Sr2ZnNBi (P21/m)

The starting structure is a guess, made by putting other elements into another crystal's structure, and relaxing or resizing it with learned potentials.

Method
We optimised the atoms and lattice with plane-wave HSE06 in our DFT code, keeping the symmetry. For comparison we relaxed it with r2SCAN (our DFT code) and the machine-learned potential PET-MAD-S 1.6+D3(BJ).

Computing times, on virtual CPUs of a shared AMD EPYC server
Method | k-points | One run
HSE06 (our DFT code) | 4×7×3 | 55 s on 4 CPUs
HSE06 (VASP) | 2×4×2 | not given
r2SCAN (our DFT code) | 4×7×3 | 57 s on 1 CPU
SCAN+rVV10 (VASP) | 4×7×3 | not given
r2SCAN+D3(BJ)-ATM (our DFT code) | 4×7×3 | 40 s on 1 CPU
HISS (our DFT code) | 2×4×2 | 87 s on 1 CPU
PET-MAD-S 1.6+D3(BJ) | n/a | under 1 s on 1 CPU
One run is the wall time to compute the 10-atom cell from scratch, at fixed geometry with those k-points, plus any analysis of its bands, orbitals and charges, which differs between methods. Semilocal runs correct the energies, forces and stresses of HSE06 (VASP) and HISS (our DFT code) for a coarse k-mesh, and a single run's time leaves them out.

Spin-orbit coupling is left out of the properties listed below, though the crystal holds Bi.

Structure
The crystal is monoclinic (P21/m). Its primitive cell in extended XYZ format, in Å:
10
Lattice="7.2158 0 0.0005 0 4.2494 0 -2.8673 0 8.4712" pbc="T T T"
N 3.632 3.187 7.059
N 0.716 1.062 1.412
Zn 1.827 3.187 6.463
Zn 2.522 1.062 2.009
Sr 0.329 3.187 3.08
Sr 4.02 1.062 5.392
Sr -1.405 3.187 8.199
Sr 5.753 1.062 0.272
Bi 4.071 3.187 2.567
Bi 0.278 1.062 5.904

Stability
At 0 K, PBEsol in our DFT code finds no imaginary vibration at the zone centre.

Properties
Band gap (eV): HSE06 gives 0.62, r2SCAN gives 0.51
Formation energy (eV/atom): HSE06 gives −0.713, r2SCAN gives −0.831, PET-MAD-S 1.6+D3(BJ) gives −0.892
Volume per atom (Å³): HSE06 gives 25.98, r2SCAN gives 25.88, PET-MAD-S 1.6+D3(BJ) gives 25.24
Bulk modulus (GPa): PET-MAD-S 1.6+D3(BJ) gives 47
Harmonic-mean hole mass (m_e): r2SCAN gives 0.11

In HSE06 the gap is direct; the valence edge is mainly Bi p; the conduction edge is mainly Bi s and Sr s. Local-orbital vdW-DF-cx in the program SIESTA disagrees on the band gap, giving 0.04 eV. PBEsol in our DFT code disagrees on the band gap, giving 0.10 eV.